Relaxed structures: In0.5Al0.5As/InAs0.625P0.375 on InP(001)

Each layer is strained to the substrate's lattice, and an alloy is one quasirandom cell.

A superlattice of the two layers (Al12As41In36P7), relaxed in r2SCAN:
96
Lattice="8.3226 0 0 0 8.3226 0 0 0 35.9951" pbc="T T T"
Al 4.176 4.22 0.661
Al 8.302 4.182 0.694
Al 4.177 8.261 0.681
In 8.298 8.306 0.749
As 2.088 4.171 1.981
As 6.228 4.262 2.063
As 2.205 8.316 2.115
As 6.107 8.224 2.197
In 2.134 2.125 3.612
In 6.194 2.121 3.606
In 2.118 6.201 3.63
Al 6.205 6.203 3.59
As 8.205 6.235 5.001
As 0.001 2.077 5.108
As 4.284 6.123 5.123
As 4.166 2.186 5.249
Al 4.196 4.193 6.636
In 8.281 4.191 6.63
In 4.199 8.28 6.634
In 8.279 8.283 6.627
As 2.185 4.275 8.034
As 6.127 4.162 8.153
As 2.077 8.214 8.152
As 6.241 0.001 8.271
In 2.121 2.119 9.546
Al 2.116 6.206 9.539
Al 6.21 6.208 9.546
Al 6.208 2.116 9.554
As 0 6.115 10.828
As 8.216 2.196 10.945
As 4.165 6.236 10.956
As 4.277 2.083 11.071
In 8.284 8.282 12.319
Al 4.195 4.193 12.373
Al 8.289 4.195 12.357
Al 4.197 8.288 12.365
As 2.076 4.164 13.647
As 2.168 0.001 13.72
As 6.246 4.28 13.774
As 6.15 8.21 13.849
In 2.09 2.102 15.261
In 6.235 2.101 15.265
In 2.098 6.225 15.261
Al 6.227 6.227 15.291
As 4.257 6.224 16.749
As 8.23 6.246 16.713
As 0.003 2.075 16.822
As 4.16 2.095 16.835
In 8.306 4.196 18.34
In 4.178 8.299 18.348
In 4.177 4.183 18.373
In 8.307 8.286 18.359
As 2.074 4.193 19.903
As 6.248 4.175 19.939
As 2.087 8.29 19.915
As 6.237 8.306 19.951
In 2.079 2.089 21.447
In 6.245 2.088 21.489
In 2.117 6.232 21.527
In 6.207 6.232 21.536
As 0.013 2.107 23.045
As 4.15 2.103 23.04
P 4.159 6.217 23.041
As 0.003 6.22 23.06
In 4.159 8.275 24.521
In 0.004 0.006 24.579
In 4.159 4.206 24.608
In 0.003 4.161 24.665
P 2.098 4.179 26.117
P 6.226 4.178 26.114
As 2.099 8.309 26.115
As 6.226 8.31 26.111
In 2.124 2.123 27.611
In 6.199 2.123 27.611
In 2.08 6.204 27.658
In 6.244 6.204 27.659
As 0.001 2.093 29.14
P 4.161 2.088 29.123
P 0.003 6.227 29.137
P 4.16 6.237 29.126
In 4.157 0.003 30.594
In 4.156 4.161 30.59
In 0.005 4.208 30.678
In 0.004 8.274 30.651
As 2.117 4.168 32.204
As 6.206 4.178 32.186
As 2.101 8.318 32.211
As 6.222 8.309 32.194
In 6.217 2.09 33.733
In 2.106 2.089 33.777
In 2.154 6.237 33.785
In 6.169 6.236 33.779
As 8.302 2.17 35.298
As 8.32 6.156 35.258
As 4.184 2.072 35.386
P 4.164 6.248 35.364
